Relaxed point defects in MoSeTe (Pnnm)

Each is one defect in a periodic cell, named by the atoms that it adds and removes. Nearby atoms may have rearranged, and its site needn't be the most stable one. Unless it was free, the lattice is the bulk crystal's, which may come from another functional.

One Se vacancy (Mo24Se23Te24, charge -2), loosely relaxed in r2SCAN+rVV10:
71
Lattice="0 -11.8023 0 0 -5.9012 10.2579 -13.8079 0 0" pbc="T T T"
Te -12.294 -7.731 0.041
Mo -10.364 -3.83 0.036
Se -8.757 -1.855 0.01
Te -12.191 -1.814 0.013
Te -8.522 -10.556 1.631
Mo -10.327 -12.633 1.72
Mo -3.458 -10.955 1.697
Se -11.921 -10.662 1.674
Te -5.324 -7.034 1.697
Se -1.853 -7.002 1.712
Mo -10.451 -6.714 1.722
Mo -3.46 -5.047 1.705
Te -8.487 -4.861 1.687
Se -11.993 -4.773 1.73
Te -5.342 -1.119 1.704
Se -1.859 -1.113 1.705
Te -12.21 -13.603 3.423
Se -8.735 -13.642 3.419
Se -5.046 -9.959 3.41
Te -1.576 -9.984 3.413
Mo -10.36 -9.675 3.432
Mo -3.443 -8.002 3.414
Te -12.252 -7.727 3.449
Se -8.791 -7.717 3.371
Se -5.055 -4.059 3.412
Te -1.57 -4.066 3.413
Mo -10.356 -3.792 3.403
Mo -3.453 -2.101 3.412
Te -5.332 -12.928 5.126
Se -1.861 -12.909 5.12
Mo -3.464 -10.949 5.126
Te -8.477 -10.673 5.135
Te -5.335 -7.021 5.117
Se -1.859 -7.007 5.129
Mo -10.347 -6.766 5.144
Mo -3.459 -5.046 5.12
Se -11.939 -4.796 5.123
Te -8.504 -4.77 5.137
Mo -10.326 -12.669 5.15
Se -11.914 -10.7 5.158
Mo -3.442 -13.906 6.834
Se -5.052 -9.96 6.841
Te -1.58 -9.976 6.836
Mo -3.451 -7.998 6.833
Se -5.047 -4.057 6.833
Te -1.566 -4.075 6.83
Mo -10.378 -15.605 6.862
Se -8.749 -13.678 6.894
Te -12.234 -13.618 6.854
Mo -10.335 -9.712 6.873
Te -12.203 -7.74 6.872
Se -8.733 -7.743 6.858
Se -11.994 -16.609 8.546
Te -5.326 -12.943 8.549
Se -1.843 -12.91 8.539
Mo -3.458 -10.961 8.544
Te -5.338 -7.019 8.539
Se -1.861 -7.012 8.545
Mo -3.454 -5.048 8.539
Te -8.45 -16.486 8.552
Mo -10.38 -12.804 8.622
Se -11.918 -10.754 8.563
Te -8.506 -10.81 8.612
Mo -10.324 -6.72 8.552
Mo -10.415 -15.531 10.121
Se -5.039 -15.855 10.248
Mo -3.429 -13.903 10.247
Te -1.565 -15.884 10.25
Se -5.052 -9.965 10.252
Te -1.577 -9.97 10.253
Mo -3.457 -7.998 10.255

One Te vacancy (Mo24Se24Te23, charge -1, atomic moments summing to 0.9 μB), loosely relaxed in r2SCAN+rVV10:
71
Lattice="0 -11.8023 0 0 -5.9012 10.2579 -13.8079 0 0" pbc="T T T"
Mo -10.314 -9.566 0.041
Mo -10.375 -3.819 0.002
Te -12.254 -1.84 0.005
Se -8.8 -1.837 0.002
Mo -10.388 -12.634 1.706
Mo -3.454 -10.948 1.704
Te -8.493 -10.678 1.696
Se -11.961 -10.603 1.664
Te -5.327 -7.022 1.712
Se -1.855 -7.009 1.701
Mo -10.276 -6.86 1.667
Mo -3.455 -5.05 1.707
Se -11.925 -4.91 1.663
Te -8.492 -4.795 1.71
Te -5.322 -1.127 1.707
Se -1.853 -1.104 1.706
Te -12.247 -7.745 3.294
Te -12.256 -13.629 3.428
Se -8.805 -13.644 3.415
Se -5.042 -9.958 3.418
Te -1.571 -9.974 3.412
Mo -10.366 -9.689 3.398
Mo -3.441 -7.998 3.414
Se -8.742 -7.742 3.425
Se -5.042 -4.056 3.42
Te -1.569 -4.079 3.414
Mo -10.388 -3.814 3.413
Mo -3.438 -2.1 3.416
Te -5.32 -12.927 5.124
Se -1.85 -12.91 5.129
Mo -3.45 -10.95 5.124
Se -11.962 -10.689 5.12
Te -8.522 -10.685 5.137
Te -5.322 -7.024 5.128
Se -1.851 -7.007 5.126
Mo -10.384 -6.766 5.107
Mo -3.452 -5.048 5.128
Se -11.967 -4.794 5.134
Te -8.521 -4.784 5.124
Mo -10.383 -12.666 5.151
Mo -3.439 -13.901 6.837
Se -8.746 -13.652 6.825
Se -5.041 -9.957 6.834
Te -1.569 -9.979 6.837
Mo -3.439 -8 6.835
Te -12.259 -7.725 6.831
Se -8.804 -7.739 6.842
Se -5.043 -4.056 6.837
Te -1.568 -4.074 6.839
Mo -10.373 -15.595 6.858
Mo -10.39 -9.709 6.852
Te -12.234 -13.634 6.966
Te -5.326 -12.923 8.538
Mo -3.454 -10.951 8.544
Te -8.476 -10.665 8.544
Te -5.324 -7.026 8.545
Se -1.853 -7.006 8.548
Mo -3.453 -5.046 8.546
Te -8.511 -16.566 8.576
Se -11.938 -16.505 8.625
Se -1.854 -12.91 8.555
Mo -10.265 -12.706 8.58
Se -11.932 -10.792 8.595
Mo -10.386 -6.744 8.559
Se -8.638 -13.623 10.25
Se -5.049 -15.862 10.256
Te -1.573 -15.861 10.254
Mo -3.456 -13.9 10.255
Se -5.042 -9.957 10.256
Te -1.571 -9.982 10.255
Mo -3.44 -8.001 10.254

One Mo vacancy (Mo23Se24Te24, charge -4, atomic moments summing to 1.7 μB), relaxed in r2SCAN+rVV10:
71
Lattice="0 -11.8023 0 0 -5.9012 10.2579 -13.8079 0 0" pbc="T T T"
Se -5.056 -9.964 -0.001
Te -1.575 -9.976 -0.001
Mo -3.46 -7.997 0
Te -12.298 -7.62 0.001
Mo -10.36 -3.763 0.007
Mo -3.468 -10.953 1.716
Se -11.841 -10.671 1.712
Te -8.461 -10.713 1.717
Te -5.361 -7.029 1.699
Se -1.862 -7.013 1.702
Mo -10.361 -6.61 1.667
Mo -3.469 -5.06 1.697
Se -11.98 -4.713 1.712
Te -8.453 -4.726 1.703
Te -5.361 -1.113 1.705
Se -1.863 -1.104 1.707
Mo -10.323 -12.707 1.757
Te -12.169 -7.782 3.348
Se -8.815 -7.79 3.337
Te -12.225 -13.617 3.446
Se -5.072 -9.962 3.412
Te -1.565 -9.979 3.406
Mo -3.46 -8.008 3.404
Se -5.053 -4.059 3.413
Te -1.594 -4.075 3.416
Mo -10.35 -3.795 3.428
Mo -3.46 -2.093 3.411
Se -8.731 -13.654 3.463
Mo -10.36 -9.823 3.509
Te -5.345 -12.925 5.127
Se -1.871 -12.911 5.129
Mo -3.468 -10.948 5.114
Te -5.344 -7.028 5.122
Se -1.874 -7.011 5.123
Mo -10.334 -6.758 5.101
Mo -3.47 -5.045 5.136
Se -11.96 -4.824 5.083
Te -8.443 -4.809 5.11
Mo -10.343 -12.659 5.165
Se -11.973 -10.724 5.19
Te -8.445 -10.71 5.167
Mo -10.346 -15.679 6.767
Mo -3.458 -13.911 6.838
Se -5.054 -9.959 6.835
Te -1.59 -9.976 6.835
Mo -10.353 -9.693 6.845
Mo -3.461 -7.995 6.845
Se -8.732 -7.754 6.797
Te -12.218 -7.716 6.808
Se -5.072 -4.062 6.844
Te -1.57 -4.082 6.843
Te -12.197 -13.677 6.886
Se -8.788 -13.675 6.889
Te -8.413 -16.603 8.519
Te -5.357 -12.934 8.55
Se -1.866 -12.918 8.547
Mo -10.362 -12.56 8.548
Mo -3.469 -10.958 8.547
Te -5.367 -7.011 8.545
Se -1.86 -7.003 8.546
Mo -10.321 -6.783 8.498
Mo -3.469 -5.054 8.537
Se -11.766 -16.528 8.608
Te -8.466 -10.651 8.567
Se -11.968 -10.636 8.553
Mo -3.451 -7.994 10.25
Se -8.899 -13.684 10.251
Se -5.058 -9.953 10.253
Te -1.581 -9.978 10.251
Te -12.202 -7.657 10.254
Se -8.753 -7.717 10.252

One Mo vacancy (Mo23Se24Te24, charge -2, atomic moments summing to 1.6 μB), relaxed in r2SCAN+rVV10:
71
Lattice="0 -11.8023 0 0 -5.9012 10.2579 -13.8079 0 0" pbc="T T T"
Mo -10.366 -3.763 0.009
Te -12.229 -1.778 0.003
Mo -10.358 -6.628 1.638
Mo -10.318 -12.727 1.733
Mo -3.462 -10.958 1.705
Te -8.422 -10.758 1.736
Se -11.769 -10.67 1.671
Te -5.344 -7.031 1.696
Se -1.861 -7.015 1.704
Mo -3.463 -5.058 1.699
Se -11.969 -4.72 1.724
Te -8.46 -4.724 1.712
Te -5.337 -1.132 1.699
Se -1.859 -1.113 1.703
Te -12.164 -7.786 3.332
Se -8.809 -7.786 3.331
Te -12.218 -13.631 3.448
Se -5.055 -9.966 3.41
Te -1.57 -9.986 3.407
Mo -3.454 -8.009 3.405
Se -5.05 -4.064 3.413
Te -1.583 -4.08 3.413
Mo -3.451 -2.104 3.41
Se -8.732 -13.66 3.464
Mo -10.354 -9.829 3.474
Mo -10.344 -3.8 3.45
Te -5.334 -12.934 5.123
Se -1.864 -12.915 5.123
Mo -3.462 -10.955 5.118
Te -5.335 -7.032 5.116
Se -1.864 -7.015 5.117
Mo -10.331 -6.76 5.111
Mo -3.463 -5.053 5.125
Se -11.954 -4.827 5.101
Mo -10.342 -12.656 5.164
Se -11.954 -10.711 5.176
Te -8.442 -10.705 5.161
Te -8.452 -4.798 5.17
Mo -10.379 -15.631 6.811
Mo -3.453 -13.91 6.832
Se -5.049 -9.962 6.833
Te -1.582 -9.98 6.83
Mo -10.348 -9.67 6.838
Mo -3.451 -8.001 6.832
Te -12.227 -7.701 6.807
Se -8.739 -7.726 6.826
Se -5.054 -4.064 6.839
Te -1.572 -4.084 6.836
Te -12.24 -13.652 6.862
Se -8.785 -13.665 6.884
Te -5.341 -12.934 8.546
Se -1.862 -12.918 8.541
Mo -10.388 -12.565 8.515
Mo -3.462 -10.959 8.542
Se -11.97 -10.62 8.537
Te -5.338 -7.024 8.542
Se -1.858 -7.01 8.541
Mo -10.349 -6.771 8.536
Mo -3.46 -5.053 8.543
Se -11.833 -16.526 8.612
Te -8.48 -10.653 8.559
Te -8.528 -16.536 8.68
Se -8.95 -13.669 10.23
Te -12.35 -13.457 10.239
Te -1.575 -9.986 10.249
Mo -3.446 -8.007 10.247
Se -8.747 -7.736 10.242
Se -5.049 -15.865 10.255
Te -1.572 -15.882 10.255
Mo -3.45 -13.904 10.252
Se -5.052 -9.962 10.251

One Mo vacancy (Mo23Se24Te24, charge -3, atomic moments summing to 0.9 μB), relaxed in r2SCAN+rVV10:
71
Lattice="0 -11.8023 0 0 -5.9012 10.2579 -13.8079 0 0" pbc="T T T"
Se -5.054 -9.965 0
Te -1.574 -9.98 -0.001
Mo -3.454 -8.002 -0.001
Mo -10.364 -3.761 0.005
Mo -10.355 -6.627 1.643
Mo -3.467 -10.956 1.713
Se -11.846 -10.679 1.728
Te -8.441 -10.75 1.741
Te -5.352 -7.031 1.699
Se -1.863 -7.014 1.706
Mo -3.466 -5.059 1.7
Se -11.973 -4.725 1.711
Te -8.454 -4.725 1.702
Te -5.352 -1.122 1.705
Se -1.862 -1.108 1.708
Mo -10.322 -12.711 1.757
Te -12.155 -7.79 3.335
Se -8.806 -7.794 3.332
Te -12.224 -13.633 3.446
Se -5.067 -9.965 3.413
Te -1.57 -9.982 3.409
Mo -3.459 -8.01 3.408
Se -5.051 -4.062 3.414
Te -1.588 -4.079 3.417
Mo -10.349 -3.809 3.433
Mo -3.456 -2.099 3.413
Se -8.734 -13.666 3.466
Mo -10.356 -9.837 3.489
Te -5.341 -12.93 5.126
Se -1.868 -12.912 5.127
Mo -3.466 -10.952 5.117
Te -5.341 -7.03 5.122
Se -1.87 -7.014 5.123
Mo -10.324 -6.756 5.103
Mo -3.467 -5.05 5.132
Se -11.96 -4.831 5.082
Te -8.44 -4.801 5.141
Mo -10.345 -12.66 5.165
Se -11.962 -10.715 5.187
Te -8.445 -10.709 5.171
Mo -10.364 -15.649 6.771
Mo -3.455 -13.91 6.835
Se -5.051 -9.961 6.837
Te -1.588 -9.978 6.834
Mo -10.351 -9.68 6.847
Mo -3.458 -7.998 6.841
Te -12.219 -7.709 6.8
Se -8.735 -7.733 6.817
Se -5.062 -4.062 6.842
Te -1.571 -4.084 6.842
Te -12.224 -13.661 6.871
Se -8.788 -13.666 6.884
Te -5.346 -12.935 8.549
Se -1.864 -12.919 8.546
Mo -10.376 -12.55 8.526
Mo -3.465 -10.959 8.547
Se -11.974 -10.623 8.546
Te -5.354 -7.018 8.547
Se -1.859 -7.007 8.545
Mo -10.339 -6.761 8.511
Mo -3.466 -5.055 8.542
Te -8.426 -16.564 8.554
Se -11.761 -16.508 8.615
Te -8.468 -10.643 8.561
Se -8.947 -13.686 10.225
Te -12.332 -13.491 10.243
Se -8.759 -7.713 10.248
Se -5.054 -9.957 10.254
Te -1.578 -9.98 10.252
Mo -3.448 -7.999 10.251
Te -12.215 -7.659 10.256

One Mo vacancy (Mo23Se24Te24, charge -1, atomic moments summing to 2.5 μB), relaxed in r2SCAN+rVV10:
71
Lattice="0 -11.8023 0 0 -5.9012 10.2579 -13.8079 0 0" pbc="T T T"
Te -12.247 -1.813 0.004
Se -8.779 -1.827 0
Mo -3.462 -10.957 1.706
Se -11.858 -10.719 1.686
Te -8.472 -10.74 1.681
Te -5.343 -7.033 1.7
Se -1.862 -7.016 1.701
Mo -10.323 -6.697 1.666
Mo -3.466 -5.06 1.702
Se -11.942 -4.779 1.712
Te -8.462 -4.745 1.706
Te -5.334 -1.132 1.703
Se -1.859 -1.113 1.706
Mo -10.362 -12.721 1.75
Se -8.741 -13.663 3.445
Se -5.056 -9.966 3.411
Te -1.573 -9.984 3.408
Mo -10.338 -9.762 3.425
Mo -3.453 -8.009 3.407
Te -12.177 -7.755 3.363
Se -8.762 -7.759 3.379
Se -5.052 -4.064 3.416
Te -1.585 -4.085 3.413
Mo -10.346 -3.811 3.447
Mo -3.45 -2.106 3.412
Te -12.239 -13.664 3.453
Te -5.33 -12.933 5.125
Se -1.864 -12.915 5.125
Mo -10.345 -12.659 5.137
Mo -3.461 -10.954 5.118
Se -11.937 -10.691 5.132
Te -8.459 -10.691 5.132
Te -5.331 -7.032 5.121
Se -1.865 -7.015 5.12
Mo -10.331 -6.751 5.125
Mo -3.463 -5.053 5.127
Se -11.959 -4.82 5.115
Te -8.453 -4.786 5.191
Mo -10.387 -15.607 6.818
Mo -3.449 -13.907 6.835
Te -12.237 -13.62 6.85
Se -5.049 -9.963 6.832
Te -1.583 -9.982 6.832
Mo -10.353 -9.668 6.835
Mo -3.451 -8.004 6.834
Te -12.243 -7.695 6.813
Se -8.747 -7.714 6.848
Se -5.051 -4.062 6.841
Te -1.574 -4.082 6.837
Se -8.779 -13.645 6.859
Te -5.339 -12.932 8.543
Se -1.86 -12.916 8.548
Mo -10.362 -12.553 8.51
Mo -3.463 -10.959 8.542
Se -11.972 -10.63 8.53
Te -8.466 -10.63 8.543
Te -5.333 -7.026 8.545
Se -1.86 -7.012 8.545
Mo -10.368 -6.763 8.541
Mo -3.459 -5.053 8.545
Se -11.883 -16.531 8.601
Te -8.586 -16.474 8.766
Te -12.208 -13.619 10.213
Se -8.816 -13.599 10.192
Se -5.05 -15.867 10.256
Te -1.577 -15.881 10.256
Mo -3.454 -13.905 10.252
Se -5.051 -9.962 10.253
Te -1.582 -9.988 10.252
Mo -10.364 -9.685 10.254
Mo -3.447 -8.007 10.252

One interstitial Se atom (Mo24Se25Te24, charge -2), relaxed in r2SCAN+rVV10:
73
Lattice="0 -11.8023 0 0 -5.9012 10.2579 -13.8079 0 0" pbc="T T T"
Se -5.154 -9.935 0.03
Te -1.668 -9.941 0.009
Mo -10.273 -9.742 0
Mo -3.576 -7.986 0.033
Se -8.66 -7.796 0.023
Se -5.151 -4.004 0.019
Mo -10.229 -3.816 0.039
Te -12.141 -1.863 0.015
Se -8.654 -1.867 0.033
Mo -10.263 -12.688 1.729
Mo -3.544 -10.916 1.723
Se -11.86 -10.722 1.719
Te -8.39 -10.712 1.707
Te -5.418 -6.989 1.728
Se -1.948 -6.98 1.714
Mo -10.265 -6.786 1.709
Mo -3.545 -5.013 1.703
Se -11.86 -4.819 1.718
Te -8.39 -4.815 1.731
Te -5.418 -1.085 1.704
Se -1.947 -1.079 1.715
Se -8.658 -13.696 3.415
Se -5.147 -9.906 3.411
Mo -10.234 -9.716 3.401
Mo -3.535 -7.958 3.434
Te -12.14 -7.76 3.424
Se -8.656 -7.767 3.404
Se -5.153 -4.03 3.401
Te -1.667 -4.036 3.418
Mo -10.27 -3.844 3.441
Mo -3.577 -2.082 3.395
Te -12.137 -13.656 3.464
Te -1.668 -9.946 3.455
Te -5.44 -12.897 5.117
Se -2.028 -12.881 5.115
Mo -10.211 -12.704 5.136
Mo -3.591 -10.899 5.132
Se -11.774 -10.722 5.117
Te -8.366 -10.704 5.122
Te -5.46 -6.957 5.091
Mo -10.242 -6.796 5.126
Mo -3.567 -5.002 5.121
Te -8.35 -4.843 5.103
Se -1.972 -6.956 5.156
Se -11.837 -4.839 5.163
Mo -10.148 -15.724 6.849
Mo -3.588 -13.867 6.842
Te -12.057 -13.793 6.841
Se -8.622 -13.708 6.848
Se -5.186 -9.895 6.842
Te -1.751 -9.81 6.849
Mo -10.221 -9.736 6.848
Mo -3.66 -7.879 6.84
Te -12.117 -7.78 6.848
Se -8.646 -7.772 6.847
Se -5.163 -4.028 6.844
Te -1.692 -4.019 6.844
Se 0 -11.802 6.854
Se -11.835 -16.647 8.535
Se -1.972 -6.96 8.529
Te -8.349 -16.645 8.6
Te -5.442 -12.899 8.568
Se -2.038 -12.881 8.576
Mo -10.216 -12.705 8.559
Mo -3.598 -10.897 8.556
Se -11.777 -10.721 8.577
Te -8.368 -10.707 8.573
Te -5.457 -6.958 8.588
Mo -10.241 -6.799 8.571
Mo -3.567 -5.003 8.566
Te -12.141 -13.655 10.234
Te -1.671 -9.948 10.227
Mo -3.538 -7.956 10.251

One interstitial Se atom (Mo24Se25Te24, charge -1, atomic moments summing to 0.8 μB), relaxed in r2SCAN+rVV10:
73
Lattice="0 -11.8023 0 0 -5.9012 10.2579 -13.8079 0 0" pbc="T T T"
Se -5.171 -9.953 0.02
Te -1.688 -9.95 0.011
Mo -3.599 -8.002 0.033
Se -8.641 -7.78 0.027
Se -5.167 -4.021 0.02
Mo -10.206 -3.799 0.046
Te -12.119 -1.852 0.018
Se -8.637 -1.847 0.025
Mo -10.242 -12.672 1.725
Mo -3.566 -10.931 1.718
Se -11.837 -10.706 1.719
Te -8.376 -10.696 1.703
Te -5.432 -7.006 1.73
Se -1.971 -6.996 1.715
Mo -10.242 -6.77 1.716
Mo -3.566 -5.03 1.708
Se -11.838 -4.806 1.72
Te -8.373 -4.797 1.74
Te -5.435 -1.102 1.694
Se -1.971 -1.093 1.713
Se -8.641 -13.68 3.414
Te -1.691 -9.963 3.442
Se -5.167 -9.922 3.407
Mo -10.21 -9.7 3.4
Mo -3.552 -7.975 3.436
Te -12.121 -7.752 3.423
Se -8.637 -7.748 3.414
Se -5.171 -4.052 3.409
Te -1.688 -4.047 3.414
Mo -10.255 -3.825 3.443
Mo -3.601 -2.1 3.388
Te -12.116 -13.637 3.452
Te -5.465 -12.918 5.114
Se -2.057 -12.909 5.101
Mo -10.193 -12.671 5.125
Mo -3.613 -10.93 5.117
Se -11.752 -10.694 5.109
Te -8.342 -10.683 5.123
Te -5.458 -6.98 5.109
Se -1.975 -6.967 5.144
Mo -10.233 -6.782 5.13
Mo -3.576 -5.018 5.123
Te -8.354 -4.819 5.12
Se -11.832 -4.83 5.152
Mo -3.608 -13.881 6.841
Te -12.022 -13.72 6.849
Se -8.626 -13.69 6.849
Se 0 -11.801 6.847
Se -5.182 -9.912 6.842
Te -1.786 -9.882 6.842
Mo -10.201 -9.721 6.85
Mo -3.629 -7.905 6.838
Te -12.104 -7.773 6.849
Se -8.635 -7.753 6.848
Se -5.173 -4.047 6.843
Te -1.704 -4.027 6.843
Mo -10.179 -15.697 6.853
Se -11.833 -16.635 8.548
Se -1.977 -6.97 8.54
Te -8.35 -16.622 8.583
Te -5.467 -12.92 8.568
Se -2.058 -12.908 8.582
Mo -10.195 -12.673 8.575
Mo -3.616 -10.931 8.566
Se -11.751 -10.694 8.591
Te -8.343 -10.684 8.577
Te -5.455 -6.981 8.571
Mo -10.232 -6.782 8.568
Mo -3.575 -5.018 8.561
Te -12.117 -13.64 10.248
Te -1.693 -9.965 10.238
Mo -3.553 -7.975 10.248
Mo -10.256 -15.627 10.256

One interstitial Te atom (Mo24Se24Te25, charge -2), relaxed in r2SCAN+rVV10:
73
Lattice="0 -11.8023 0 0 -5.9012 10.2579 -13.8079 0 0" pbc="T T T"
Se -5.188 -9.913 0.034
Te -1.696 -9.914 0.01
Mo -3.614 -7.969 0.044
Se -8.619 -7.832 0.036
Se -5.194 -3.969 0.031
Te -12.112 -1.892 0.017
Se -8.619 -1.89 0.039
Mo -10.189 -3.833 0.054
Mo -10.234 -12.714 1.73
Mo -3.571 -10.889 1.723
Se -11.834 -10.746 1.718
Te -8.367 -10.737 1.703
Te -5.442 -6.964 1.732
Se -1.976 -6.955 1.715
Mo -10.236 -6.813 1.709
Mo -3.575 -4.987 1.702
Se -11.831 -4.844 1.722
Te -8.363 -4.843 1.738
Te -5.444 -1.058 1.698
Se -1.976 -1.055 1.711
Se -8.617 -13.732 3.403
Se -5.187 -9.871 3.397
Mo -10.198 -9.735 3.392
Mo -3.562 -7.932 3.436
Te -12.113 -7.786 3.423
Se -8.622 -7.791 3.4
Se -5.187 -4.008 3.395
Te -1.697 -4.007 3.414
Mo -10.24 -3.874 3.448
Mo -3.616 -2.063 3.382
Te -12.102 -13.678 3.474
Te -1.7 -9.925 3.464
Te -5.482 -12.874 5.105
Se -2.1 -12.848 5.111
Mo -10.146 -12.742 5.126
Mo -3.653 -10.858 5.122
Se -11.703 -10.756 5.115
Te -8.323 -10.724 5.11
Te -5.495 -6.925 5.077
Mo -10.209 -6.826 5.122
Mo -3.6 -4.971 5.115
Te -8.312 -4.878 5.093
Se -2.004 -6.916 5.155
Se -11.808 -4.88 5.164
Te -11.958 -13.869 6.836
Se -8.569 -13.756 6.847
Mo -3.647 -13.842 6.842
Mo -10.162 -9.76 6.846
Se -5.24 -9.846 6.841
Te -12.078 -7.823 6.848
Se -8.604 -7.79 6.848
Mo -3.712 -7.815 6.841
Mo -10.096 -3.986 6.847
Se -5.204 -4.01 6.842
Te -1.73 -3.976 6.843
Te 0 -11.802 6.859
Te -1.851 -9.734 6.852
Se -11.802 -16.687 8.535
Se -2.002 -6.92 8.528
Te -8.313 -16.677 8.614
Te -5.487 -12.88 8.581
Se -2.113 -12.847 8.579
Mo -10.153 -12.748 8.568
Mo -3.665 -10.858 8.565
Se -11.7 -10.753 8.583
Te -8.326 -10.726 8.586
Te -5.495 -6.924 8.597
Mo -10.207 -6.83 8.576
Mo -3.6 -4.973 8.569
Te -12.108 -13.675 10.226
Te -1.707 -9.926 10.217
Mo -3.568 -7.928 10.245
Mo -10.246 -15.669 10.256

One interstitial Te atom (Mo24Se24Te25, charge -1, atomic moments summing to 0.8 μB), relaxed in r2SCAN+rVV10:
73
Lattice="0 -11.8023 0 0 -5.9012 10.2579 -13.8079 0 0" pbc="T T T"
Se -5.188 -9.94 0.025
Te -1.692 -9.934 0.012
Mo -3.618 -7.995 0.045
Se -8.619 -7.807 0.041
Se -5.189 -3.994 0.031
Te -12.115 -1.871 0.023
Se -8.621 -1.86 0.034
Mo -10.186 -3.807 0.062
Mo -10.236 -12.69 1.729
Mo -3.573 -10.912 1.717
Se -11.832 -10.721 1.719
Te -8.363 -10.718 1.701
Te -5.445 -6.984 1.733
Se -1.976 -6.981 1.714
Mo -10.235 -6.789 1.716
Mo -3.573 -5.012 1.704
Se -11.832 -4.821 1.724
Te -8.359 -4.82 1.747
Te -5.449 -1.078 1.688
Se -1.976 -1.078 1.71
Se -8.62 -13.707 3.403
Se -5.188 -9.894 3.392
Mo -10.19 -9.707 3.389
Mo -3.56 -7.954 3.436
Te -12.116 -7.767 3.421
Se -8.621 -7.762 3.409
Se -5.187 -4.039 3.399
Te -1.694 -4.029 3.409
Mo -10.247 -3.847 3.447
Mo -3.621 -2.091 3.371
Te -12.105 -13.649 3.467
Te -1.702 -9.95 3.452
Te -5.489 -12.907 5.1
Se -2.11 -12.888 5.092
Mo -10.15 -12.702 5.116
Mo -3.654 -10.897 5.104
Se -11.698 -10.715 5.104
Te -8.317 -10.693 5.114
Te -5.48 -6.95 5.09
Se -1.986 -6.935 5.142
Mo -10.221 -6.806 5.127
Mo -3.588 -4.994 5.117
Te -8.333 -4.849 5.107
Se -11.821 -4.861 5.154
Mo -3.644 -13.869 6.84
Te -11.943 -13.802 6.849
Te 0 -11.802 6.847
Se -5.217 -9.873 6.841
Te -1.865 -9.801 6.843
Te -12.092 -7.805 6.849
Se -8.613 -7.763 6.85
Mo -3.666 -7.846 6.836
Se -5.195 -4.037 6.841
Te -1.717 -3.996 6.841
Se -8.591 -13.729 6.85
Mo -10.165 -9.733 6.851
Mo -10.141 -3.955 6.855
Se -11.822 -16.667 8.55
Se -1.988 -6.939 8.537
Te -8.329 -16.652 8.601
Te -5.491 -12.908 8.578
Se -2.111 -12.888 8.587
Mo -10.153 -12.706 8.587
Mo -3.659 -10.899 8.576
Se -11.697 -10.715 8.6
Te -8.319 -10.696 8.59
Te -5.475 -6.951 8.583
Mo -10.22 -6.806 8.574
Mo -3.588 -4.994 8.564
Te -12.106 -13.653 10.24
Te -1.705 -9.952 10.225
Mo -3.562 -7.953 10.244
Mo -10.248 -15.648 10.256

One interstitial Mo atom (Mo25Se24Te24, charge +2, atomic moments summing to 3.6 μB), relaxed in r2SCAN+rVV10:
73
Lattice="0 -11.8023 0 0 -5.9012 10.2579 -13.8079 0 0" pbc="T T T"
Se -4.996 -10.089 0.019
Mo -3.378 -8.145 0.034
Te -12.283 -7.611 0.002
Se -8.807 -7.61 0.006
Se -5.004 -4.193 0.001
Mo -10.427 -3.656 0.039
Te -12.289 -1.692 0.008
Se -8.812 -1.708 0.024
Mo -10.403 -12.522 1.716
Mo -3.406 -11.08 1.706
Se -12.001 -10.566 1.682
Te -8.523 -10.553 1.689
Te -5.287 -7.15 1.726
Se -1.808 -7.137 1.733
Mo -10.404 -6.623 1.709
Mo -3.407 -5.181 1.699
Se -11.998 -4.662 1.735
Te -8.525 -4.653 1.732
Te -5.285 -1.247 1.683
Se -1.812 -1.238 1.679
Te -12.284 -13.511 3.422
Se -8.805 -13.51 3.414
Se -5.003 -10.092 3.409
Te -1.527 -10.092 3.413
Mo -10.432 -9.558 3.381
Mo -3.414 -8.125 3.431
Te -12.29 -7.594 3.418
Se -8.813 -7.614 3.397
Se -4.997 -4.193 3.391
Te -1.521 -4.208 3.407
Mo -10.394 -3.674 3.439
Mo -3.383 -2.245 3.375
Te -5.261 -13.122 5.071
Se -1.808 -13.053 5.109
Mo -10.409 -12.504 5.095
Mo -3.4 -11.1 5.088
Se -12.003 -10.552 5.115
Te -8.55 -10.477 5.076
Te -5.314 -7.121 5.114
Se -1.834 -7.126 5.139
Mo -10.388 -6.641 5.128
Mo -3.421 -5.162 5.119
Se -11.975 -4.675 5.144
Te -8.497 -4.682 5.121
Mo -10.368 -15.513 6.842
Mo -3.39 -14.044 6.832
Te -12.246 -13.517 6.84
Se -8.865 -13.485 6.839
Mo -6.905 -11.801 6.836
Se -4.944 -10.119 6.833
Te -1.564 -10.087 6.833
Mo -10.42 -9.559 6.841
Mo -3.442 -8.091 6.831
Te -12.281 -7.598 6.841
Se -8.801 -7.622 6.839
Se -5.009 -4.179 6.834
Te -1.53 -4.202 6.833
Se -11.976 -16.478 8.534
Se -1.835 -7.127 8.529
Mo -3.421 -5.161 8.545
Te -8.496 -16.483 8.559
Te -5.261 -13.127 8.597
Se -1.806 -13.052 8.558
Mo -10.41 -12.504 8.585
Mo -3.402 -11.1 8.578
Se -12.002 -10.551 8.564
Te -8.549 -10.481 8.603
Te -5.312 -7.119 8.552
Mo -10.388 -6.639 8.553
Mo -10.396 -15.479 10.242
Mo -3.416 -8.127 10.234
Te -1.52 -16.01 10.255
Te -1.526 -10.093 10.251
